Relaxed structures: In0.375Ga0.625As0.8125Sb0.1875/Al0.1875Ga0.8125As0.5Sb0.5 on GaAs0.625Sb0.375(110)

Each layer is strained to the substrate's lattice, and an alloy is one quasirandom cell.

Bulk Al0.1875Ga0.8125As0.5Sb0.5, strained in its (110) plane (3 Al, 8 As, 13 Ga and 8 Sb atoms), relaxed in r2SCAN+rVV10:
32
Lattice="8.235 0 0 0 11.646 0 0 0 8.3829" pbc="T T T"
Al 8.133 0.105 1.046
Ga 4.115 5.824 1.037
Sb 2.017 4.301 1.088
Sb 6.21 4.307 1.069
Sb 2.041 10.225 1.062
As 6.217 10.237 1.084
Ga 4.23 0.005 1.153
Al 8.229 5.958 1.186
As 4.153 1.389 3.179
As 8.204 1.39 3.169
Ga 2.062 2.708 3.157
Ga 6.182 2.811 3.236
Sb 4.142 7.307 3.175
As 8.192 7.342 3.202
Ga 6.257 8.846 3.158
Al 1.946 8.753 3.262
Ga 8.135 5.828 5.139
Ga 4.124 11.57 5.145
Ga 8.221 0.011 5.228
Sb 2.036 4.307 5.213
As 6.225 4.297 5.197
Ga 4.243 5.712 5.231
As 6.199 10.24 5.213
As 2.028 10.253 5.199
Ga 6.281 2.916 7.222
Ga 2.062 8.85 7.203
Sb 4.145 1.407 7.312
As 8.189 1.39 7.299
Ga 1.938 2.81 7.336
Sb 4.154 7.318 7.288
Sb 8.206 7.324 7.304
Ga 6.181 8.947 7.335

A superlattice of the two layers (6 Al, 42 As, 46 Ga, 12 In and 22 Sb atoms), relaxed in r2SCAN:
128
Lattice="8.235 0 0 0 11.646 0 0 0 33.5637" pbc="T T T"
As 6.2 4.238 0.915
As 2.135 10.095 1.017
In 4.088 5.747 1.141
In 0.031 5.794 1.079
As 6.091 10.125 1.084
Ga 4.09 11.526 1.135
In 0.017 11.621 1.069
As 2.036 4.147 1.155
In 6.145 2.705 3.008
As 0.032 7.436 3.091
Ga 6.134 8.677 3.096
Ga 2.081 8.791 3.117
As 3.985 1.276 3.158
Ga 2.108 2.837 3.221
As 4.06 7.318 3.246
As 0.141 1.391 3.276
Sb 6.067 4.416 5.144
In 0.152 5.839 5.138
As 2.086 10.156 5.219
Sb 6.163 10.212 5.239
Ga 4.001 0.011 5.261
As 2.205 4.246 5.274
Ga 4 5.936 5.277
Ga 0.132 11.625 5.272
As 0.136 1.378 7.281
Ga 2.107 2.83 7.347
In 6.162 2.763 7.328
As 4.059 7.314 7.308
Ga 2.16 8.836 7.319
As 4.011 1.281 7.387
Sb 0.018 7.398 7.385
Ga 6.036 8.755 7.415
As 6.168 4.276 9.431
As 2.171 10.068 9.441
As 2.086 4.112 9.457
In 4.067 5.802 9.473
As 6.054 10.115 9.472
In 0.04 11.555 9.469
Ga 4.063 11.559 9.47
In 0.064 5.729 9.562
As 3.997 1.271 11.526
In 6.143 2.72 11.49
Ga 2.118 2.821 11.54
As 0.035 7.433 11.539
Ga 6.129 8.687 11.5
Ga 2.093 8.776 11.534
As 4.065 7.315 11.631
As 0.138 1.378 11.66
Ga 4.006 0.002 13.636
As 2.194 4.257 13.576
Sb 6.079 4.432 13.611
In 0.149 5.864 13.611
As 2.084 10.153 13.607
Sb 6.168 10.205 13.647
Ga 4.007 5.941 13.672
Ga 0.13 11.621 13.678
Ga 2.082 2.847 15.623
As 0.133 1.35 15.714
As 4.012 1.328 15.729
As 4.082 7.337 15.721
Ga 2.157 8.845 15.696
In 6.185 2.761 15.762
Sb 0.022 7.39 15.896
Ga 6.068 8.798 15.856
Ga 4.088 5.932 17.737
Al 8.163 0.085 17.829
Sb 2.058 4.313 17.803
Ga 4.183 0.079 17.877
Sb 2.069 10.23 17.917
As 6.17 10.278 17.859
Sb 6.172 4.401 17.985
Al 0.031 5.943 18.06
As 4.157 1.431 19.942
As 8.191 1.427 19.931
Ga 2.064 2.74 19.904
Sb 4.137 7.343 19.94
Ga 6.239 8.903 19.949
As 8.183 7.383 20.03
Ga 6.168 2.862 20.092
Al 1.947 8.773 20.113
Ga 4.123 11.612 21.916
Ga 8.218 0.064 22.009
Sb 2.025 4.338 21.978
As 6.224 4.331 22.048
Ga 4.238 5.739 21.997
Ga 8.127 5.869 21.958
As 2.024 10.303 22.017
As 6.199 10.285 22.008
Ga 2.061 8.899 24.02
Sb 4.141 1.443 24.097
As 8.19 1.432 24.09
Ga 1.939 2.855 24.125
Ga 6.277 2.95 24.06
Sb 4.148 7.355 24.057
Sb 8.207 7.371 24.105
Ga 6.175 8.987 24.126
Al 8.133 0.142 26.213
Ga 4.112 5.868 26.199
Ga 4.223 0.044 26.328
Sb 2.019 4.338 26.28
Sb 6.209 4.355 26.271
Sb 2.037 10.261 26.269
As 6.212 10.278 26.257
Al 8.234 5.998 26.352
As 8.201 1.432 28.328
Sb 4.137 7.347 28.342
Ga 6.252 8.889 28.331
As 4.15 1.432 28.356
Ga 2.057 2.749 28.368
Ga 6.177 2.85 28.427
As 8.192 7.382 28.354
Al 1.943 8.794 28.475
Ga 8.135 5.857 30.272
Ga 4.119 11.618 30.324
Ga 8.226 0.069 30.39
As 6.217 4.325 30.388
Ga 4.231 5.734 30.382
As 2.027 10.301 30.414
As 6.199 10.292 30.383
Sb 2.031 4.331 30.455
As 8.206 1.463 32.439
Ga 6.254 2.945 32.425
Sb 4.136 7.336 32.431
Sb 8.211 7.387 32.382
Ga 2.074 8.895 32.429
Sb 4.134 1.398 32.533
Ga 6.153 8.955 32.472
Ga 1.967 2.856 32.63
